Relaxed point defects in Al17CuBa7Se32 (P1)

Each is one defect in a periodic cell, named by the atoms that it adds and removes. Nearby atoms may have rearranged, and its site needn't be the most stable one. Unless it was free, the lattice is the bulk crystal's, which may come from another functional.

One Al vacancy (Al33Ba14Cu2Se64, net moment 1 μB), relaxed in r2SCAN:
113
Lattice="-11.5417 -11.4053 0.0246 0.005 22.8458 -0.0215 -23.0876 -11.4192 -12.3696" pbc="T T T"
Al -31.676 -2.827 -12.357
Al -31.676 -19.881 -12.337
Al -31.522 -8.383 -12.337
Al -33.466 -10.961 -11.969
Cu -24.173 -0.466 -11.938
Cu -24.689 -12.095 -11.708
Se -31.623 -12.31 -10.9
Se -25.906 -10.267 -10.888
Se -31.622 -0.954 -10.874
Se -25.783 1.1 -10.92
Se -27.717 -14.206 -10.806
Se -29.719 -8.519 -10.8
Se -21.925 -8.462 -10.789
Se -20.086 -4.535 -10.751
Se -27.664 -2.754 -10.803
Se -23.985 -2.67 -10.848
Se -21.849 2.7 -10.838
Se -29.787 2.947 -10.822
Se -25.776 4.736 -10.75
Se -20.092 6.784 -10.764
Se -24.022 8.677 -10.818
Se -25.819 -6.664 -10.748
Ba -28.732 -17.082 -9.27
Al -20.095 -8.548 -9.288
Ba -22.915 -5.663 -9.27
Ba -28.706 -5.6 -9.266
Al -25.828 -2.644 -9.264
Al -25.767 2.84 -9.257
Al -20.035 8.727 -9.307
Al -25.881 -14.112 -9.25
Al -25.8 -8.538 -9.229
Al -20.141 -2.685 -9.224
Al -19.974 2.748 -9.24
Ba -22.951 5.823 -9.207
Se -25.864 -16.014 -7.763
Se -16.098 -8.519 -7.752
Se -25.802 -4.567 -7.805
Se -18.26 -2.736 -7.756
Se -20.068 4.695 -7.847
Se -21.882 -14.214 -7.714
Se -23.981 -8.468 -7.689
Se -20.03 -6.656 -7.749
Se -21.938 -2.757 -7.683
Se -14.32 -0.957 -7.662
Se -23.958 2.938 -7.697
Se -16.111 2.938 -7.732
Se -18.211 8.611 -7.727
Se -14.271 10.489 -7.657
Se -20.064 -10.302 -7.65
Se -20.036 1.05 -7.609
Ba -22.942 -11.356 -6.202
Al -20.069 -8.424 -6.152
Al -14.29 -8.406 -6.176
Al -14.295 -2.857 -6.161
Al -20.063 -2.848 -6.155
Al -14.282 3.024 -6.172
Al -20.049 8.549 -6.191
Al -14.283 8.569 -6.183
Ba -17.181 11.489 -6.216
Ba -17.158 0.086 -6.105
Al -20.05 3.003 -6.15
Ba -11.404 11.506 -6.06
Se -20.058 -12.378 -4.696
Se -20.048 -0.973 -4.654
Se -14.26 1.124 -4.689
Se -10.411 2.932 -4.661
Se -14.317 12.555 -4.698
Se -14.303 -6.634 -4.586
Se -20.048 -4.622 -4.568
Se -16.106 -2.752 -4.59
Se -12.442 -2.785 -4.639
Se -18.205 2.956 -4.633
Se -14.29 4.783 -4.571
Se -20.058 6.809 -4.566
Se -12.452 8.635 -4.635
Se -16.112 8.651 -4.627
Se -10.324 14.36 -4.634
Se -18.29 -8.567 -4.524
Al -14.27 -8.523 -3.064
Ba -17.172 -5.614 -3.079
Al -14.244 -2.674 -3.066
Al -8.552 -2.716 -3.097
Al -8.644 2.845 -3.093
Al -14.237 2.881 -3.068
Ba -17.186 5.781 -3.067
Ba -11.411 5.812 -3.077
Al -14.273 8.722 -3.084
Al -8.481 14.247 -3.062
Ba -11.388 -5.655 -3.034
Al -8.552 8.67 -3.05
Se -12.44 -8.48 -1.555
Se -8.512 -6.67 -1.576
Se -14.276 -4.582 -1.582
Se -10.388 -2.706 -1.561
Se -8.529 4.726 -1.591
Se -14.297 6.82 -1.593
Se -14.324 -12.332 -1.471
Se -6.709 -2.767 -1.539
Se -12.391 2.948 -1.547
Se -4.582 2.957 -1.542
Se -10.386 8.596 -1.549
Se -6.706 8.598 -1.517
Se -2.742 10.505 -1.468
Se -8.533 12.513 -1.478
Se -4.534 14.359 -1.548
Se -8.641 1.045 -1.391
Al -8.579 -2.86 -0.054
Ba -5.588 0.069 -0.053
Al -2.687 3.037 -0.048
Al -2.778 8.569 -0.005
Ba -5.72 11.509 -0.014
Al -2.669 14.433 -0.046
Al -2.799 19.965 -0.016
